Relaxed structures: AlP0.4375Sb0.5625/In0.625Al0.375As on In0.625Al0.375As(001)

Each layer is strained to the substrate's lattice, and an alloy is one quasirandom cell.

Bulk AlP0.4375Sb0.5625, strained in its (001) plane (16 Al, 7 P and 9 Sb atoms), relaxed in r2SCAN+rVV10:
32
Lattice="8.3835 0 0 0 8.3835 0 0 0 11.5128" pbc="T T T"
Al 0.044 4.187 0.438
Al 0.146 0.021 0.559
Al 4.166 4.002 0.586
Al 4.022 0.17 0.701
P 2.035 0.075 2.052
Sb 6.322 0.053 2.075
Sb 6.345 4.13 2.079
Sb 2.052 4.157 2.096
Al 2.081 6.466 3.386
Al 1.947 1.958 3.557
Al 6.28 6.289 3.598
Al 6.486 2.083 3.763
P 0.108 2.063 5.087
Sb 4.138 2.074 5.067
Sb 0.074 6.303 5.079
Sb 4.097 6.314 5.079
Al 0.159 0.155 6.524
Al 0.178 4.022 6.49
Al 3.991 4.183 6.646
Al 4.013 0.011 6.686
P 2.03 0.044 8.02
Sb 6.328 0.046 7.972
P 2.029 4.142 8.015
Sb 6.325 4.144 7.977
Al 1.951 6.287 9.23
Al 2.067 2.091 9.362
Al 6.482 6.308 9.475
Al 6.288 2.07 9.612
P 0.061 2.075 10.746
P 4.111 2.056 10.733
P 0.1 6.317 10.757
Sb 4.146 6.305 10.757

A superlattice of the two layers (31 Al, 24 As, 17 In, 9 P and 15 Sb atoms), relaxed in r2SCAN:
96
Lattice="8.3835 0 0 0 8.3835 0 0 0 35.0283" pbc="T T T"
Al 0.004 4.2 0.615
Al 0.128 0.008 0.718
Al 4.191 4.156 0.685
Al 4.05 0.04 0.804
P 2.056 0.044 2.144
Sb 6.314 0.029 2.21
Sb 2.069 4.172 2.184
Sb 6.319 4.156 2.23
Al 2.075 6.458 3.491
Al 1.978 1.952 3.616
Al 6.288 6.293 3.744
Al 6.463 2.08 3.853
P 0.116 2.063 5.122
Sb 4.135 2.07 5.153
Sb 0.084 6.301 5.183
Sb 4.088 6.312 5.174
Al 0.181 4.006 6.539
Al 0.161 0.169 6.573
Al 3.989 4.179 6.713
Al 4.009 0.011 6.755
Sb 6.332 0.051 8.01
Sb 6.331 4.14 8.014
P 2.024 0.049 8.057
P 2.022 4.137 8.053
Al 1.946 6.288 9.235
Al 2.062 2.089 9.375
Al 6.487 6.308 9.495
Al 6.293 2.072 9.639
P 0.072 2.071 10.748
P 4.099 2.057 10.714
Sb 4.136 6.304 10.741
P 0.11 6.32 10.757
Al 0.062 4.187 11.921
Al 0.16 0.02 12.061
Al 4.139 3.999 12.064
Al 4.005 0.174 12.175
Sb 6.306 0.057 13.505
Sb 6.34 4.119 13.49
P 2.048 0.081 13.556
Sb 2.048 4.154 13.6
Al 2.112 6.469 14.872
Al 6.246 6.276 14.971
Al 1.934 1.957 15.067
Al 6.476 2.087 15.167
Sb 0.02 6.322 16.428
P 0.043 2.046 16.503
Sb 4.176 2.137 16.496
Sb 4.144 6.241 16.523
In 0.056 4.084 18.042
In 0.004 0.091 18.134
Al 4.149 4.171 18.141
In 4.197 0.012 18.231
As 6.21 4.169 19.474
As 2.186 4.164 19.59
As 2.072 0.018 19.727
As 6.322 0.021 19.705
In 6.285 6.22 21.111
In 2.135 2.131 21.238
In 6.253 2.165 21.158
In 2.11 6.245 21.188
As 8.355 2.215 22.692
As 8.357 6.17 22.684
As 4.231 6.281 22.743
As 4.229 2.102 22.801
In 8.328 -0.001 24.101
Al 4.232 4.205 24.086
Al 8.342 4.194 24.105
Al 4.238 8.372 24.087
As 2.102 4.197 25.314
As 2.207 8.381 25.432
As 6.279 4.197 25.501
As 6.164 8.382 25.619
In 2.14 2.142 26.911
Al 6.252 2.134 26.904
In 2.141 6.245 26.916
Al 6.252 6.252 26.906
As 8.282 2.109 28.271
As 8.282 6.277 28.264
As 4.306 2.227 28.398
As 4.307 6.163 28.398
In 4.229 0.004 29.791
In 8.321 4.199 29.841
In 8.347 8.379 29.797
Al 4.246 4.196 29.866
As 2.189 4.202 31.209
As 2.1 8.378 31.282
As 6.184 4.204 31.373
As 6.284 8.378 31.367
In 2.112 2.119 32.787
In 2.138 6.27 32.817
In 6.271 2.077 32.898
In 6.254 6.315 32.929
As 0.037 2.085 34.381
As 4.151 2.066 34.423
As 0.041 6.313 34.387
As 4.155 6.317 34.498
